Relaxed structures from a DFT study of an adlayer of SiH3 on Si-terminated C49-TiSi2(021) (axes a < c < b)

They can include metastable forms and reference structures, such as a clean host or a free molecule. Learned potentials proposed many of the starting structures, and made any amorphous part.

A slab (H42Si74Ti30), relaxed in rev-vdW-DF2 with the first 50 atoms held:
146
Lattice="11.7086 0 0 -1.6479 11.592 0 0 0 25" pbc="T T F"
Si 1.822 2.099 6
Si 10.859 4.418 6
Si 8.188 6.736 6
Si 5.517 9.055 6
Si 2.845 11.373 6
Si 8.806 2.053 6.371
Si 6.135 4.371 6.371
Si 3.464 6.689 6.371
Si 0.793 9.008 6.371
Si 9.83 11.326 6.371
Ti 7.108 0.096 7.026
Ti 4.437 2.414 7.026
Ti 1.766 4.732 7.026
Ti -0.906 7.051 7.026
Ti 8.132 9.369 7.026
Ti 11.299 2.226 7.299
Ti 8.627 4.544 7.299
Ti 5.956 6.863 7.299
Ti 3.285 9.181 7.299
Ti 0.614 11.499 7.299
Si 9.6 0.269 7.954
Si 6.929 2.587 7.954
Si 4.258 4.906 7.954
Si 1.586 7.224 7.954
Si -1.085 9.543 7.954
Si 4.876 0.222 8.325
Si 2.205 2.541 8.325
Si -0.466 4.859 8.325
Si 8.571 7.177 8.325
Si 5.9 9.496 8.325
Si 0.732 0.844 9.162
Si 9.77 3.162 9.162
Si 7.098 5.481 9.162
Si 4.427 7.799 9.162
Si 1.756 10.117 9.162
Si 7.717 0.797 9.533
Si 5.045 3.115 9.533
Si 2.374 5.434 9.533
Si -0.297 7.752 9.533
Si 8.74 10.07 9.533
Ti 3.347 1.158 10.188
Ti 0.676 3.477 10.188
Ti 9.713 5.795 10.188
Ti 7.042 8.114 10.188
Ti 4.371 10.432 10.188
Ti 10.209 0.97 10.46
Ti 7.538 3.289 10.46
Ti 4.866 5.607 10.46
Ti 2.195 7.926 10.46
Ti -0.476 10.244 10.46
Si 5.834 1.362 11.125
Si 0.504 5.981 11.127
Si 9.582 8.29 11.118
Si 6.876 10.622 11.087
Si 3.168 3.67 11.163
Si 7.447 5.877 11.44
Si 1.085 1.305 11.479
Si 10.174 3.596 11.464
Si 4.779 8.241 11.451
Si 2.117 10.531 11.47
Si 3.315 6.501 12.245
Si 8.691 1.934 12.333
Si 9.715 11.184 12.305
Si 6.082 4.307 12.533
Si 0.753 8.946 12.519
Si 7.695 8.834 12.705
Si 3.941 1.868 12.831
Si 10.331 6.439 12.752
Si 5.02 11.136 12.755
Si 1.198 4.151 12.871
Ti 8.647 4.476 13.226
Ti 5.922 6.856 13.212
Ti 11.201 2.215 13.323
Ti 3.307 9.149 13.346
Ti 0.56 11.504 13.258
Ti 7.553 11.367 13.54
Ti 6.493 2.031 13.551
Ti 1.141 6.663 13.641
Ti 10.152 9.06 13.628
Ti 3.755 4.407 13.717
Si 8.349 6.911 14.05
Si 5.814 9.269 14.115
Si 4.759 0.001 14.188
Si 1.992 2.324 14.255
Si 11.01 4.756 14.478
Si 3.646 6.954 14.552
Si 11.526 0.034 14.748
H -0.173 7.644 14.665
Si 8.838 2.22 14.787
H 1.02 11.427 15.044
H 6.25 2.357 15.421
H 3.205 4.247 15.44
Si 5.635 5.723 15.446
H 9.626 9.294 15.428
Si 0.169 10.108 15.369
H 7.71 11.301 15.432
Si 4.92 3.213 15.633
Si 8.283 4.847 15.644
Si 1.903 5.299 15.631
H 6.664 4.396 15.682
Si 1.138 8.069 15.78
H 1.035 4.081 15.949
Si 3.771 9.124 15.928
Si 6.377 10.597 15.89
H 6.992 0.055 15.974
Si 8.995 7.962 15.952
H 4.049 1.846 16.05
H 3.78 6.795 16.066
Si 4.718 0.369 16.506
Si 1.679 2.259 16.576
H 9.216 4.095 16.637
H 7.961 5.927 16.673
H 7.821 8.416 16.733
H 4.875 8.473 16.722
H 10.071 7.46 16.825
H 2.611 8.503 16.795
H -0.155 10.527 16.785
H 2.086 0.887 16.948
H 0.222 2.299 16.884
H 3.768 10.389 16.877
Si 10.829 5.025 17.043
H 2.458 5.639 16.983
H 5.029 3.476 17.105
H 0.278 5.996 17.092
Si 8.43 2.205 17.249
H 6.738 10.079 17.233
Si 9.647 11.461 17.169
H 1.924 11.459 17.312
H 10.074 0.704 17.372
H 5.743 0.976 17.4
H 7.248 3.113 17.429
H 2.461 3.166 17.484
H 9.222 10.055 17.457
H 7.95 0.882 17.762
H -0.429 3.825 17.791
Si 5.562 6.102 17.81
H 9.854 5.707 17.956
H 9.455 2.677 18.223
H 6.284 7.361 18.167
Si 0.759 8.019 18.163
H 0.521 0.24 18.266
H 4.18 6.177 18.374
H 6.285 4.965 18.458
H 1.23 9.391 18.56
H -0.627 7.849 18.695
H 1.668 7.026 18.811

A slab (H42Si74Ti30), relaxed in rev-vdW-DF2 with the first 50 atoms held:
146
Lattice="11.7086 0 0 -1.6479 11.592 0 0 0 25" pbc="T T F"
Si 1.822 2.099 6
Si 10.859 4.418 6
Si 8.188 6.736 6
Si 5.517 9.055 6
Si 2.845 11.373 6
Si 8.806 2.053 6.371
Si 6.135 4.371 6.371
Si 3.464 6.689 6.371
Si 0.793 9.008 6.371
Si 9.83 11.326 6.371
Ti 7.108 0.096 7.026
Ti 4.437 2.414 7.026
Ti 1.766 4.732 7.026
Ti -0.906 7.051 7.026
Ti 8.132 9.369 7.026
Ti 11.299 2.226 7.299
Ti 8.627 4.544 7.299
Ti 5.956 6.863 7.299
Ti 3.285 9.181 7.299
Ti 0.614 11.499 7.299
Si 9.6 0.269 7.954
Si 6.929 2.587 7.954
Si 4.258 4.906 7.954
Si 1.586 7.224 7.954
Si -1.085 9.543 7.954
Si 4.876 0.222 8.325
Si 2.205 2.541 8.325
Si -0.466 4.859 8.325
Si 8.571 7.177 8.325
Si 5.9 9.496 8.325
Si 0.732 0.844 9.162
Si 9.77 3.162 9.162
Si 7.098 5.481 9.162
Si 4.427 7.799 9.162
Si 1.756 10.117 9.162
Si 7.717 0.797 9.533
Si 5.045 3.115 9.533
Si 2.374 5.434 9.533
Si -0.297 7.752 9.533
Si 8.74 10.07 9.533
Ti 3.347 1.158 10.188
Ti 0.676 3.477 10.188
Ti 9.713 5.795 10.188
Ti 7.042 8.114 10.188
Ti 4.371 10.432 10.188
Ti 10.209 0.97 10.46
Ti 7.538 3.289 10.46
Ti 4.866 5.607 10.46
Ti 2.195 7.926 10.46
Ti -0.476 10.244 10.46
Si 5.831 1.358 11.133
Si 0.507 5.975 11.133
Si 9.55 8.302 11.12
Si 6.871 10.621 11.115
Si 3.197 3.668 11.168
Si 10.19 3.574 11.449
Si 7.466 5.888 11.441
Si 1.104 1.266 11.492
Si 4.744 8.251 11.463
Si 2.116 10.549 11.498
Si 8.682 1.914 12.297
Si 3.314 6.469 12.257
Si 9.706 11.178 12.324
Si 0.695 8.875 12.412
Si 6.082 4.318 12.514
Si 1.251 4.137 12.728
Si 3.949 1.863 12.816
Si 10.302 6.548 12.767
Si 7.673 8.819 12.771
Si 4.982 11.159 12.804
Ti 8.701 4.472 13.197
Ti 5.931 6.879 13.181
Ti 11.194 2.151 13.329
Ti 3.216 9.2 13.443
Ti 0.549 11.483 13.372
Ti 6.482 2.069 13.548
Ti 1.187 6.674 13.628
Ti 10.171 9.051 13.611
Ti 7.525 11.365 13.571
Ti 3.771 4.408 13.822
Si 5.748 9.287 14.127
Si -0.598 4.732 14.164
Si 8.274 6.827 14.22
Si 4.734 0.069 14.277
Si 2.001 2.34 14.326
Si 3.724 7.023 14.559
Si 8.791 2.285 14.734
Si 9.909 11.444 14.74
Si 0.855 9.113 14.882
H 2.299 0.834 15.011
H 10.848 2.128 15.132
H 6.394 2.379 15.43
Si 5.687 5.974 15.474
H 0.905 6.518 15.471
H 9.83 9.17 15.504
H 7.73 11.281 15.465
H 3.217 4.222 15.574
Si 8.656 4.637 15.641
Si 0.279 3.228 15.688
Si 5.092 3.263 15.706
Si 2.168 5.511 15.792
Si 9.44 7.712 15.996
Si 6.551 10.366 15.981
H 4.333 7.019 16.056
Si 3.447 9.136 16.062
H 4.121 2.096 16.16
H 7.271 4.509 16.27
H 10.639 6.894 16.311
H 1.268 4.459 16.511
Si 4.557 0.47 16.576
H 5.613 11.3 16.648
H 9.493 5.066 16.804
H 4.792 9.016 16.77
H -0.328 3.099 17.044
H 2.683 8.217 16.985
H 7.297 9.565 16.982
H 3.08 10.417 16.967
H 0.094 10.865 16.963
Si 0.463 0.04 17.055
H 5.434 3.583 17.138
H 2.74 6.05 17.059
Si 8.802 2.17 17.211
H 8.666 8.015 17.229
Si 0.564 8.741 17.32
H 3.29 0.487 17.359
H 5.703 0.863 17.439
H 9.626 0.926 17.367
H 0.982 1.413 17.373
H 0.825 7.295 17.633
H 7.415 1.886 17.679
H -0.889 8.904 17.685
Si 5.819 6.264 17.844
H 6.366 7.626 18.117
H 9.388 3.16 18.166
H 1.304 9.568 18.323
H 6.746 5.24 18.417
H 4.48 6.139 18.493
H 0.072 4.875 18.76
H 8.487 9.886 18.946
H 9.912 6.414 19.025
Si 9.515 10.959 19.081
H 10.532 0.547 19.75
Si -0.721 5.669 19.742
H -1.094 10.458 19.964
H 0.172 6.633 20.444
H 10.367 4.745 20.734

A slab (H42Si74Ti30), relaxed in rev-vdW-DF2 with the first 50 atoms held:
146
Lattice="11.7086 0 0 -1.6479 11.592 0 0 0 25" pbc="T T F"
Si 1.822 2.099 6
Si 10.859 4.418 6
Si 8.188 6.736 6
Si 5.517 9.055 6
Si 2.845 11.373 6
Si 8.806 2.053 6.371
Si 6.135 4.371 6.371
Si 3.464 6.689 6.371
Si 0.793 9.008 6.371
Si 9.83 11.326 6.371
Ti 7.108 0.096 7.026
Ti 4.437 2.414 7.026
Ti 1.766 4.732 7.026
Ti -0.906 7.051 7.026
Ti 8.132 9.369 7.026
Ti 11.299 2.226 7.299
Ti 8.627 4.544 7.299
Ti 5.956 6.863 7.299
Ti 3.285 9.181 7.299
Ti 0.614 11.499 7.299
Si 9.6 0.269 7.954
Si 6.929 2.587 7.954
Si 4.258 4.906 7.954
Si 1.586 7.224 7.954
Si -1.085 9.543 7.954
Si 4.876 0.222 8.325
Si 2.205 2.541 8.325
Si -0.466 4.859 8.325
Si 8.571 7.177 8.325
Si 5.9 9.496 8.325
Si 0.732 0.844 9.162
Si 9.77 3.162 9.162
Si 7.098 5.481 9.162
Si 4.427 7.799 9.162
Si 1.756 10.117 9.162
Si 7.717 0.797 9.533
Si 5.045 3.115 9.533
Si 2.374 5.434 9.533
Si -0.297 7.752 9.533
Si 8.74 10.07 9.533
Ti 3.347 1.158 10.188
Ti 0.676 3.477 10.188
Ti 9.713 5.795 10.188
Ti 7.042 8.114 10.188
Ti 4.371 10.432 10.188
Ti 10.209 0.97 10.46
Ti 7.538 3.289 10.46
Ti 4.866 5.607 10.46
Ti 2.195 7.926 10.46
Ti -0.476 10.244 10.46
Si 5.841 1.352 11.123
Si 3.174 3.645 11.113
Si 0.518 5.982 11.09
Si 9.54 8.287 11.073
Si 6.867 10.628 11.084
Si 1.105 1.276 11.517
Si 10.157 3.604 11.486
Si 7.476 5.87 11.465
Si 4.781 8.236 11.482
Si 2.117 10.545 11.52
Si 8.69 1.894 12.261
Si 3.33 6.508 12.257
Si 9.72 11.212 12.345
Si 0.71 8.876 12.389
Si 6.076 4.331 12.554
Si 1.252 4.16 12.694
Si 10.368 6.504 12.673
Si 7.663 8.871 12.684
Si 3.965 1.848 12.762
Si 4.985 11.124 12.77
Ti 8.659 4.493 13.328
Ti 6.006 6.859 13.278
Ti 11.212 2.206 13.351
Ti 3.257 9.114 13.441
Ti 6.507 2.044 13.546
Ti 10.182 9.042 13.501
Ti 3.69 4.364 13.58
Ti 1.193 6.668 13.569
Ti 0.514 11.448 13.553
Ti 7.507 11.372 13.555
Si 8.474 7.008 14.084
Si 5.764 9.276 14.148
Si 4.766 0.04 14.237
Si 1.966 2.445 14.229
Si -0.591 4.8 14.224
H 7.704 3.204 14.385
Si 3.865 6.841 14.583
Si 8.951 2.072 14.775
H 2.602 0.956 14.893
Si 9.764 11.342 14.895
H -0.563 8.451 14.957
Si 1.006 9.027 15.009
H 4.031 3.784 15.299
H 8.547 4.414 15.323
H 6.079 2.455 15.439
Si 2.176 5.213 15.536
H 1.237 6.531 15.469
H 7.513 11.348 15.463
Si 9.196 8.6 15.724
Si 5.505 3.873 15.84
Si 9.477 5.586 15.777
Si 6.248 6.099 15.797
H 0.783 4.327 16.02
Si 6.23 10.594 15.959
Si 0.218 11.283 16.039
H 6.9 0.102 16.093
H 3.601 6.665 16.071
Si 3.694 9.027 16.06
H 7.777 8.746 16.195
H 3.741 1.951 16.401
Si 1.095 2.754 16.408
Si 4.53 0.685 16.465
H 7.672 6 16.459
H 4.981 8.416 16.579
H 1.597 1.109 16.706
H -0.319 2.482 16.801
H 9.905 8.037 16.897
H 2.791 8.199 16.942
H 3.7 10.293 16.899
H 2.602 5.26 16.971
H 1.744 11.352 17.004
Si 8.428 2.448 17.093
H 7.474 3.617 17.072
H 5.068 3.489 17.226
H -0.265 10.529 17.248
H 6.62 10.096 17.303
Si 9.349 11.44 17.375
H 9.675 0.532 17.489
Si 0.906 8.542 17.497
H 5.481 0.822 17.607
H 1.93 3.105 17.606
H 7.689 1.368 17.808
H 1.209 7.105 17.814
H 9.581 2.845 17.949
H 9.128 10.062 17.924
Si 5.588 6.59 18.038
H -0.485 8.73 18.023
Si 9.936 5.457 18.125
H 0.185 0.564 18.332
H -0.589 4.583 18.384
H 4.138 6.766 18.366
H 1.697 9.481 18.35
H 6.35 7.789 18.518
H 10.263 6.84 18.57
H 6.089 5.418 18.835
H 8.74 4.992 18.88

A slab (H42Si74Ti30), relaxed in rev-vdW-DF2 with the first 50 atoms held:
146
Lattice="11.7086 0 0 -1.6479 11.592 0 0 0 25" pbc="T T F"
Si 1.822 2.099 6
Si 10.859 4.418 6
Si 8.188 6.736 6
Si 5.517 9.055 6
Si 2.845 11.373 6
Si 8.806 2.053 6.371
Si 6.135 4.371 6.371
Si 3.464 6.689 6.371
Si 0.793 9.008 6.371
Si 9.83 11.326 6.371
Ti 7.108 0.096 7.026
Ti 4.437 2.414 7.026
Ti 1.766 4.732 7.026
Ti -0.906 7.051 7.026
Ti 8.132 9.369 7.026
Ti 11.299 2.226 7.299
Ti 8.627 4.544 7.299
Ti 5.956 6.863 7.299
Ti 3.285 9.181 7.299
Ti 0.614 11.499 7.299
Si 9.6 0.269 7.954
Si 6.929 2.587 7.954
Si 4.258 4.906 7.954
Si 1.586 7.224 7.954
Si -1.085 9.543 7.954
Si 4.876 0.222 8.325
Si 2.205 2.541 8.325
Si -0.466 4.859 8.325
Si 8.571 7.177 8.325
Si 5.9 9.496 8.325
Si 0.732 0.844 9.162
Si 9.77 3.162 9.162
Si 7.098 5.481 9.162
Si 4.427 7.799 9.162
Si 1.756 10.117 9.162
Si 7.717 0.797 9.533
Si 5.045 3.115 9.533
Si 2.374 5.434 9.533
Si -0.297 7.752 9.533
Si 8.74 10.07 9.533
Ti 3.347 1.158 10.188
Ti 0.676 3.477 10.188
Ti 9.713 5.795 10.188
Ti 7.042 8.114 10.188
Ti 4.371 10.432 10.188
Ti 10.209 0.97 10.46
Ti 7.538 3.289 10.46
Ti 4.866 5.607 10.46
Ti 2.195 7.926 10.46
Ti -0.476 10.244 10.46
Si 5.861 1.339 11.119
Si 3.187 3.64 11.104
Si 0.497 5.977 11.085
Si 9.529 8.298 11.09
Si 6.872 10.623 11.12
Si 1.112 1.31 11.516
Si 10.135 3.569 11.505
Si 7.473 5.877 11.488
Si 4.797 8.23 11.483
Si 2.127 10.562 11.497
Si 3.323 6.523 12.242
Si 8.681 1.845 12.269
Si 0.658 8.889 12.312
Si 9.73 11.259 12.354
Si 1.255 4.186 12.622
Si 6.075 4.317 12.562
Si 4.005 1.822 12.734
Si 10.338 6.505 12.689
Si 7.636 8.841 12.727
Si 4.96 11.127 12.831
Ti 5.965 6.831 13.333
Ti 8.649 4.487 13.368
Ti 3.256 9.119 13.372
Ti 0.523 11.518 13.446
Ti 11.261 2.244 13.511
Ti 1.186 6.651 13.547
Ti 10.111 9.058 13.503
Ti 6.524 2.037 13.564
Ti 3.675 4.375 13.594
Ti 7.53 11.325 13.627
Si 2.093 2.419 14.092
Si 5.729 9.253 14.149
Si 8.483 7.016 14.17
Si -0.549 4.852 14.289
Si 4.74 0.023 14.353
H 7.727 3.151 14.441
H 9.85 3.07 14.535
Si 3.737 6.795 14.596
Si 0.91 8.941 14.62
H 9.121 10.359 14.756
H 2.529 1.036 14.92
Si 8.801 1.881 14.961
Si 11.551 0.253 15.103
H 3.95 3.663 15.265
H 6.073 2.568 15.39
H 8.44 4.511 15.405
H 1.207 6.543 15.447
Si 1.885 5.034 15.549
H 7.462 11.289 15.634
Si 9.985 8.113 15.838
Si 0.499 3.081 15.929
Si 5.392 3.891 15.852
Si 9.545 5.524 15.881
Si 6.141 6.123 15.909
Si 3.318 8.809 15.94
Si 0.134 10.586 15.967
Si 6.467 10.169 16.092
H 3.49 7.074 16.159
H 7.516 6.065 16.599
H -0.618 7.372 16.553
Si 4.867 0.503 16.691
H 1.49 2.248 16.742
H 4.536 8.906 16.833
H 11.121 3.319 16.928
H 2.486 5.324 16.906
H 8.995 8.405 16.92
H -0.773 9.744 16.857
H 5.534 11.006 16.878
H 3.735 1.416 17.04
H 2.217 8.634 16.956
H 7.248 9.263 16.967
H 0.979 11.252 16.996
H 6.119 1.17 17.119
H 4.911 3.415 17.192
Si 8.423 2.398 17.279
H 7.25 3.337 17.274
Si 11.223 0.171 17.534
H 3.131 10.858 17.543
H 8.869 10.514 17.943
H 10.435 1.323 18.045
H 9.499 3.128 17.996
H 8.067 1.202 18.092
Si 5.323 6.556 18.111
H 0.818 0.238 18.257
Si 9.616 5.586 18.28
H 3.854 6.7 18.348
H 6.01 7.775 18.647
H 1.12 6.979 18.685
H 9.736 7.027 18.651
H 10.835 4.873 18.769
H 8.384 5.054 18.924
H 5.797 5.387 18.921
H 0.164 9.195 19.011
Si 1.03 8.141 19.616
H 2.391 8.697 19.858
H 0.43 7.695 20.906

A slab (H45Si75Ti30), relaxed in rev-vdW-DF2 with the first 50 atoms held:
150
Lattice="11.7086 0 0 -1.6479 11.592 0 0 0 25" pbc="T T F"
Si 1.822 2.099 6
Si 10.859 4.418 6
Si 8.188 6.736 6
Si 5.517 9.055 6
Si 2.845 11.373 6
Si 8.806 2.053 6.371
Si 6.135 4.371 6.371
Si 3.464 6.689 6.371
Si 0.793 9.008 6.371
Si 9.83 11.326 6.371
Ti 7.108 0.096 7.026
Ti 4.437 2.414 7.026
Ti 1.766 4.732 7.026
Ti -0.906 7.051 7.026
Ti 8.132 9.369 7.026
Ti 11.299 2.226 7.299
Ti 8.627 4.544 7.299
Ti 5.956 6.863 7.299
Ti 3.285 9.181 7.299
Ti 0.614 11.499 7.299
Si 9.6 0.269 7.954
Si 6.929 2.587 7.954
Si 4.258 4.906 7.954
Si 1.586 7.224 7.954
Si -1.085 9.543 7.954
Si 4.876 0.222 8.325
Si 2.205 2.541 8.325
Si -0.466 4.859 8.325
Si 8.571 7.177 8.325
Si 5.9 9.496 8.325
Si 0.732 0.844 9.162
Si 9.77 3.162 9.162
Si 7.098 5.481 9.162
Si 4.427 7.799 9.162
Si 1.756 10.117 9.162
Si 7.717 0.797 9.533
Si 5.045 3.115 9.533
Si 2.374 5.434 9.533
Si -0.297 7.752 9.533
Si 8.74 10.07 9.533
Ti 3.347 1.158 10.188
Ti 0.676 3.477 10.188
Ti 9.713 5.795 10.188
Ti 7.042 8.114 10.188
Ti 4.371 10.432 10.188
Ti 10.209 0.97 10.46
Ti 7.538 3.289 10.46
Ti 4.866 5.607 10.46
Ti 2.195 7.926 10.46
Ti -0.476 10.244 10.46
Si 5.822 1.309 11.204
Si 3.151 3.628 11.203
Si 0.479 5.946 11.204
Si 9.516 8.264 11.203
Si 6.845 10.583 11.203
Si 1.139 1.306 11.492
Si 10.176 3.624 11.492
Si 7.504 5.943 11.492
Si 4.834 8.261 11.492
Si 2.162 10.579 11.492
Si 8.723 1.963 12.329
Si 6.052 4.281 12.329
Si 3.381 6.6 12.329
Si 0.709 8.918 12.329
Si 9.747 11.237 12.328
Si 3.906 1.781 12.809
Si 1.235 4.099 12.809
Si 10.272 6.418 12.809
Si 7.601 8.736 12.809
Si 4.93 11.054 12.81
Ti 11.23 2.145 13.296
Ti 8.558 4.463 13.296
Ti 5.887 6.782 13.296
Ti 3.216 9.1 13.295
Ti 0.543 11.419 13.295
Ti 6.534 2.143 13.558
Ti 3.863 4.463 13.557
Ti 1.192 6.78 13.558
Ti 10.229 9.099 13.557
Ti 7.558 11.418 13.557
Si 8.996 2.251 14.808
Si 6.325 4.568 14.809
Si 3.653 6.887 14.809
Si 0.983 9.206 14.808
Si 10.019 11.523 14.809
Si 1.609 1.719 14.92
Si 10.646 4.04 14.915
Si 7.976 6.358 14.916
Si 5.304 8.675 14.92
Si 2.633 10.998 14.91
H 6.134 1.526 15.214
H 3.463 3.849 15.212
H 0.79 6.163 15.213
H 9.828 8.483 15.213
H 7.157 10.802 15.212
Si 7.4 0.357 15.283
Si 4.727 2.677 15.281
Si 2.057 4.994 15.283
Si -0.614 7.314 15.282
Si 8.422 9.631 15.282
H 3.678 1.592 15.416
H 1.017 3.902 15.418
H 10.051 6.224 15.418
H 7.378 8.543 15.418
H 4.715 10.855 15.419
H 7.707 0.568 16.732
H 5.032 2.886 16.73
H 2.363 5.205 16.732
H -0.308 7.524 16.731
H 8.728 9.841 16.731
H 9.492 0.188 17.14
Si 10.956 0.389 17.079
H 6.82 2.506 17.137
Si 8.284 2.708 17.078
H 4.149 4.825 17.138
Si 5.613 5.026 17.079
H 1.478 7.144 17.138
Si 2.942 7.345 17.079
H -1.194 9.463 17.136
Si 0.27 9.664 17.078
H 11.12 1.857 17.239
H 8.447 4.177 17.237
H 5.778 6.494 17.239
H 3.106 8.814 17.239
H 0.434 11.133 17.235
Si 4.473 0.043 17.255
Si 1.803 2.358 17.265
Si 10.839 4.678 17.259
Si 8.169 6.996 17.261
Si 5.497 9.313 17.264
H 3.406 1.067 17.404
H 0.736 3.384 17.411
H 9.772 5.703 17.407
H 7.102 8.02 17.408
H 4.432 10.34 17.413
H 5.711 0.829 17.534
H 3.04 3.147 17.538
H 0.368 5.465 17.535
H 9.406 7.784 17.537
H 6.736 10.101 17.537
H 8.881 2.029 18.264
H 6.21 4.345 18.264
H 3.539 6.665 18.264
H 0.867 8.985 18.264
H 9.906 11.301 18.264
H 1.539 1.395 18.371
H 10.574 3.713 18.363
H 7.904 6.031 18.365
H 5.234 8.35 18.37
H 2.558 10.668 18.357

A slab (H45Si75Ti30), relaxed in rev-vdW-DF2 with the first 50 atoms held:
150
Lattice="11.7086 0 0 -1.6479 11.592 0 0 0 25" pbc="T T F"
Si 1.822 2.099 6
Si 10.859 4.418 6
Si 8.188 6.736 6
Si 5.517 9.055 6
Si 2.845 11.373 6
Si 8.806 2.053 6.371
Si 6.135 4.371 6.371
Si 3.464 6.689 6.371
Si 0.793 9.008 6.371
Si 9.83 11.326 6.371
Ti 7.108 0.096 7.026
Ti 4.437 2.414 7.026
Ti 1.766 4.732 7.026
Ti -0.906 7.051 7.026
Ti 8.132 9.369 7.026
Ti 11.299 2.226 7.299
Ti 8.627 4.544 7.299
Ti 5.956 6.863 7.299
Ti 3.285 9.181 7.299
Ti 0.614 11.499 7.299
Si 9.6 0.269 7.954
Si 6.929 2.587 7.954
Si 4.258 4.906 7.954
Si 1.586 7.224 7.954
Si -1.085 9.543 7.954
Si 4.876 0.222 8.325
Si 2.205 2.541 8.325
Si -0.466 4.859 8.325
Si 8.571 7.177 8.325
Si 5.9 9.496 8.325
Si 0.732 0.844 9.162
Si 9.77 3.162 9.162
Si 7.098 5.481 9.162
Si 4.427 7.799 9.162
Si 1.756 10.117 9.162
Si 7.717 0.797 9.533
Si 5.045 3.115 9.533
Si 2.374 5.434 9.533
Si -0.297 7.752 9.533
Si 8.74 10.07 9.533
Ti 3.347 1.158 10.188
Ti 0.676 3.477 10.188
Ti 9.713 5.795 10.188
Ti 7.042 8.114 10.188
Ti 4.371 10.432 10.188
Ti 10.209 0.97 10.46
Ti 7.538 3.289 10.46
Ti 4.866 5.607 10.46
Ti 2.195 7.926 10.46
Ti -0.476 10.244 10.46
Si 3.168 3.66 11.11
Si 6.854 10.616 11.114
Si 5.83 1.307 11.202
Si 0.501 5.934 11.194
Si 9.536 8.267 11.175
Si 1.153 1.308 11.524
Si 10.191 3.617 11.472
Si 7.479 5.932 11.476
Si 4.823 8.283 11.505
Si 2.121 10.573 11.479
Si 8.74 1.973 12.296
Si 6.067 4.257 12.316
Si 3.343 6.65 12.325
Si 0.727 8.897 12.346
Si 9.755 11.198 12.315
Si 7.546 8.765 12.693
Si 3.861 1.86 12.82
Si 1.255 4.021 12.773
Si 4.962 11.045 12.813
Si 10.279 6.394 12.882
Ti 8.56 4.454 13.231
Ti 11.242 2.079 13.304
Ti 5.853 6.84 13.343
Ti 3.234 9.113 13.306
Ti 0.523 11.485 13.379
Ti 3.869 4.515 13.461
Ti 7.504 11.433 13.486
Ti 6.598 2.043 13.575
Ti 1.117 6.7 13.628
Ti 10.28 8.957 13.573
Si 2.969 11.53 14.322
Si 10.945 4.402 14.415
Si 8.251 6.776 14.404
Si 9.104 2.288 14.738
Si 6.417 4.603 14.776
Si 3.467 6.872 14.844
Si 1.115 9.252 14.768
Si 8.266 9.479 14.842
Si 9.845 11.353 14.806
Si 4.755 2.764 14.968
H 6.1 7.751 14.994
H 2.409 0.883 15.084
H 3.644 4.071 15.147
H 7.083 10.806 15.079
Si 2.072 4.852 15.161
H 6.427 1.611 15.316
H 1.702 3.26 15.32
H 10.097 8.609 15.325
Si 4.851 8.776 15.271
Si 7.544 0.381 15.378
H 0.865 6.299 15.359
Si -0.515 7.37 15.444
Si 1.103 1.736 15.461
H 4.958 10.777 15.612
H 10.157 6.283 15.677
H 7.589 9.089 16.094
H 4.216 2.36 16.283
H 2.432 4.946 16.618
Si 4.62 0.102 16.685
H 7.971 0.56 16.809
Si -0.572 4.307 16.801
Si 8.342 7.058 16.775
H -0.185 7.597 16.89
H 6.879 2.674 17.028
Si 8.374 2.817 16.976
H 8.617 4.281 16.966
H 5.239 6.26 16.971
Si 0.404 9.705 17.014
H 0.533 11.175 17.031
H 10.601 2.955 17.115
Si 5.811 4.899 17.089
H -1.076 9.53 17.141
H 2.779 10.285 17.129
H 10.118 1.039 17.203
H 6.962 7.432 17.175
H 9.252 8.145 17.24
Si 9.301 11.407 17.17
H 5.842 0.679 17.32
H 3.532 0.919 17.261
H 0.84 4.237 17.251
Si 2.828 6.894 17.274
H 4.697 3.991 17.496
H 1.361 6.734 17.482
H 8.689 5.883 17.601
H 8.428 10.275 17.586
H 10.564 5.329 17.718
H 3.098 8.306 17.698
Si 5.367 9.06 17.666
H 6.698 9.729 17.756
Si 1.562 1.987 17.922
H 2.557 3.113 17.93
H 6.793 4.903 18.209
H 1.034 9.127 18.236
H 8.856 2.257 18.275
H 3.47 6.017 18.296
H 4.434 10.025 18.303
H -1.397 11.539 18.251
H 5.387 7.842 18.522
H 2.148 0.878 18.724
H 0.343 2.408 18.672
